Relaxed surfaces of Ca3DyS4 (Pmmm)

Miller indices refer to the conventional cell with roughly a = 4.0 Å, b = 5.6 Å, c = 8.0 Å. A slab's termination, or an adsorbate's site, needn't be the most stable one. Unless it was free, the lattice is the bulk crystal's, which may come from another functional.

A (010) slab (6 Ca, 2 Dy and 8 S atoms), relaxed in RPBE with the first 8 atoms held:
16
Lattice="4.025 0 0 0 8.1177 0 0 0 23.8952" pbc="T T F"
S 2.013 2.108 6.321
S 2.013 6.01 6.321
Ca 0 0 6.504
Dy 0 4.059 6.623
S 0 0 9.272
Ca 2.013 2.021 9.272
S 0 4.059 9.272
Ca 2.013 6.096 9.272
Ca 0 0 12.141
S 2.013 2.081 12.119
Dy 0 4.059 12.11
S 2.013 6.037 12.119
Ca 2.013 2.016 14.904
S 0 4.059 14.95
Ca 2.013 6.102 14.904
S 0 0 15.058

A (010) slab with H added as an adsorbate (12 Ca, 4 Dy, 1 H and 16 S atoms), relaxed in RPBE with the first 16 atoms held:
33
Lattice="8.0501 0 0 0 8.1177 0 0 0 23.8952" pbc="T T F"
S 0 0 6.346
S 4.025 0 6.346
S 0 4.059 6.437
S 4.025 4.059 6.437
Ca 2.013 2.014 6.489
Ca 6.038 2.014 6.489
Ca 2.013 6.104 6.489
Ca 6.038 6.104 6.489
Ca 0 0 9.272
Ca 4.025 0 9.272
S 2.013 2.089 9.272
S 6.038 2.089 9.272
Dy 0 4.059 9.272
Dy 4.025 4.059 9.272
S 2.013 6.028 9.272
S 6.038 6.028 9.272
S 4.025 0.001 12.125
Ca 1.993 2.023 12.147
Ca 6.057 2.023 12.147
S 0 4.06 12.094
S 4.025 4.059 12.114
Ca 1.993 6.097 12.147
Ca 6.058 6.097 12.147
S 0 0.001 12.154
Dy 4.025 4.059 14.795
Ca 4.025 8.116 14.913
Ca 0 0 14.963
S 2.045 2.091 15.035
S 6.005 2.091 15.035
S 2.043 6.024 15.035
S 6.007 6.024 15.035
Dy 0 4.057 15.208
H 0 4.056 17.214

A (010) slab with OH added as an adsorbate (12 Ca, 4 Dy, 1 H, 1 O and 16 S atoms), relaxed in RPBE with the first 16 atoms held:
34
Lattice="8.0501 0 0 0 8.1177 0 0 0 23.8952" pbc="T T F"
S 0 0 6.346
S 4.025 0 6.346
S 0 4.059 6.437
S 4.025 4.059 6.437
Ca 2.013 2.014 6.489
Ca 6.038 2.014 6.489
Ca 2.013 6.104 6.489
Ca 6.038 6.104 6.489
Ca 0 0 9.272
Ca 4.025 0 9.272
S 2.013 2.089 9.272
S 6.038 2.089 9.272
Dy 0 4.059 9.272
Dy 4.025 4.059 9.272
S 2.013 6.028 9.272
S 6.038 6.028 9.272
S 0 0 12.145
S 4.025 0 12.119
Ca 1.991 2.025 12.143
Ca 6.059 2.025 12.143
S 0 4.059 12.127
S 4.025 4.059 12.106
Ca 1.991 6.093 12.143
Ca 6.059 6.093 12.143
Dy 4.025 4.059 14.774
Ca 0 0 14.929
Ca 4.025 0 14.895
S 2.052 2.085 15.033
S 5.998 2.085 15.033
S 2.052 6.033 15.033
S 5.998 6.033 15.033
Dy 0 4.059 15.321
O 8.046 4.06 17.346
H 8.017 4.069 18.306

A (010) slab (12 Ca, 4 Dy and 16 S atoms), relaxed in RPBE with the first 16 atoms held:
32
Lattice="8.0501 0 0 0 8.1177 0 0 0 23.8952" pbc="T T F"
S 0 0 6.346
S 4.025 0 6.346
S 0 4.059 6.437
S 4.025 4.059 6.437
Ca 2.013 2.014 6.489
Ca 6.038 2.014 6.489
Ca 2.013 6.104 6.489
Ca 6.038 6.104 6.489
Ca 0 0 9.272
Ca 4.025 0 9.272
S 2.013 2.089 9.272
S 6.038 2.089 9.272
Dy 0 4.059 9.272
Dy 4.025 4.059 9.272
S 2.013 6.028 9.272
S 6.038 6.028 9.272
S 0 0 12.139
S 4.025 0 12.139
Ca 2.013 2.013 12.144
Ca 6.037 2.013 12.144
S 0 4.059 12.095
S 4.025 4.059 12.095
Ca 2.013 6.104 12.144
Ca 6.037 6.104 12.144
Dy 0 4.059 14.76
Dy 4.025 4.059 14.76
Ca 0 0 14.906
Ca 4.025 0 14.906
S 2.012 2.109 15.085
S 6.037 2.109 15.086
S 2.012 6.009 15.085
S 6.037 6.009 15.086

A (103) slab (30 Ca, 10 Dy and 40 S atoms), relaxed in r2SCAN:
80
Lattice="5.6217 0 0 0 28.6493 0 0 0 26.3922" pbc="T T F"
S 2.811 0.213 7.571
Ca 0 0.308 7.773
S 0 17.252 8.152
Ca 2.811 2.838 8.333
S 0 2.957 8.276
Ca 2.811 17.312 8.286
S 2.811 19.939 8.718
S 2.811 5.592 8.791
Dy 0 5.546 9.041
Dy 0 19.849 8.953
S 0 22.575 9.202
S 0 8.261 9.279
Ca 2.811 8.302 9.439
Ca 2.811 22.648 9.372
S 2.811 11.038 9.838
S 2.811 25.35 9.817
Ca 0 11.008 10.014
Ca 0 25.314 9.97
Ca 2.811 28.102 10.297
S 0 13.778 10.426
S 0 28.142 10.423
Ca 2.811 13.701 10.506
Dy 0 16.499 10.877
S 2.811 16.501 10.881
Dy 0 2.234 11.033
S 2.811 2.234 11.022
S 0 19.263 11.499
Ca 2.811 19.305 11.519
S 0 4.976 11.594
Ca 2.811 4.995 11.598
Ca 0 7.776 12.133
S 2.811 7.764 12.135
Ca 0 22.092 12.057
S 2.811 22.068 12.055
Ca 2.811 24.841 12.607
Ca 2.811 10.501 12.68
S 0 24.862 12.667
S 0 10.533 12.755
Dy 0 13.263 13.196
S 2.811 13.263 13.196
Dy 0 27.588 13.196
S 2.811 27.588 13.196
S 0 15.993 13.637
S 0 1.664 13.726
Ca 2.811 16.025 13.712
Ca 2.811 1.685 13.785
Ca 0 4.434 14.335
S 2.811 4.458 14.337
Ca 0 18.75 14.259
S 2.811 18.762 14.257
Ca 2.811 21.532 14.794
S 0 21.55 14.798
Ca 2.811 7.221 14.873
S 0 7.263 14.893
Dy 0 24.292 15.36
S 2.811 24.292 15.37
Dy 0 10.027 15.515
S 2.811 10.025 15.511
Ca 2.811 12.825 15.887
S 0 12.748 15.967
S 0 27.034 15.97
Ca 2.811 27.074 16.095
Ca 0 1.212 16.422
Ca 0 15.518 16.378
S 2.811 1.176 16.575
S 2.811 15.488 16.554
Ca 2.811 3.878 17.021
Ca 2.811 18.224 16.953
S 0 18.265 17.114
S 0 3.951 17.19
Dy 0 6.677 17.439
Dy 0 20.98 17.351
S 2.811 20.934 17.602
S 2.811 6.587 17.674
Ca 2.811 9.214 18.106
S 0 23.569 18.117
Ca 2.811 23.688 18.059
S 0 9.274 18.24
Ca 0 26.218 18.619
S 2.811 26.313 18.821

A (103) slab (15 Ca, 5 Dy and 20 S atoms), relaxed in r2SCAN with the first 16 atoms held:
40
Lattice="5.6217 0 0 0 14.3247 0 0 0 25.8524" pbc="T T F"
Dy 0 2.228 10.986
S 2.811 2.228 10.986
S 0 4.958 11.496
Ca 2.811 4.995 11.551
Ca 0 7.745 12.091
S 2.811 7.745 12.091
Ca 2.811 10.496 12.631
S 0 10.533 12.686
Dy 0 13.263 13.196
S 2.811 13.263 13.196
S 0 1.668 13.706
Ca 2.811 1.706 13.762
Ca 0 4.456 14.301
S 2.811 4.456 14.301
Ca 2.811 7.206 14.841
S 0 7.243 14.897
S 2.811 0.173 7.556
Ca 0 0.272 7.756
S 0 2.926 8.222
Ca 2.811 2.808 8.289
S 2.811 5.572 8.727
Dy 0 5.527 8.957
S 0 8.238 9.234
Ca 2.811 8.289 9.392
S 2.811 10.999 9.843
Ca 0 10.973 9.979
Ca 2.811 13.763 10.283
S 0 13.799 10.415
Dy 0 10.014 15.469
S 2.811 10.008 15.471
Ca 2.811 12.808 15.876
S 0 12.724 15.953
Ca 0 1.178 16.415
S 2.811 1.137 16.598
Ca 2.811 3.871 16.989
S 0 3.935 17.163
Dy 0 6.659 17.434
S 2.811 6.573 17.655
Ca 2.811 9.203 18.068
S 0 9.268 18.2

A (001) slab (12 Ca, 4 Dy and 16 S atoms), relaxed in r2SCAN:
32
Lattice="5.6217 0 0 0 7.9265 0 0 0 31.3186" pbc="T T F"
S 2.811 0 7.663
Ca 0 0 7.883
Ca 2.811 1.86 9.711
S 0 1.983 9.717
S 0 5.944 9.717
Ca 2.811 6.067 9.711
Dy 0 3.963 11.629
S 2.811 3.963 11.588
Dy 0 0 11.704
S 2.811 0 11.715
S 0 2.001 13.611
S 0 5.925 13.611
Ca 2.811 1.999 13.676
Ca 2.811 5.927 13.676
Ca 0 0 15.655
S 2.811 0 15.652
Ca 0 3.963 15.663
S 2.811 3.963 15.666
Ca 2.811 1.964 17.643
Ca 2.811 5.963 17.643
S 0 1.962 17.707
S 0 5.965 17.707
Dy 0 3.963 19.615
S 2.811 3.963 19.604
Dy 0 0 19.69
S 2.811 0 19.731
S 0 1.98 21.602
Ca 2.811 2.104 21.608
Ca 2.811 5.823 21.608
S 0 5.946 21.602
Ca 0 3.963 23.436
S 2.811 3.963 23.655
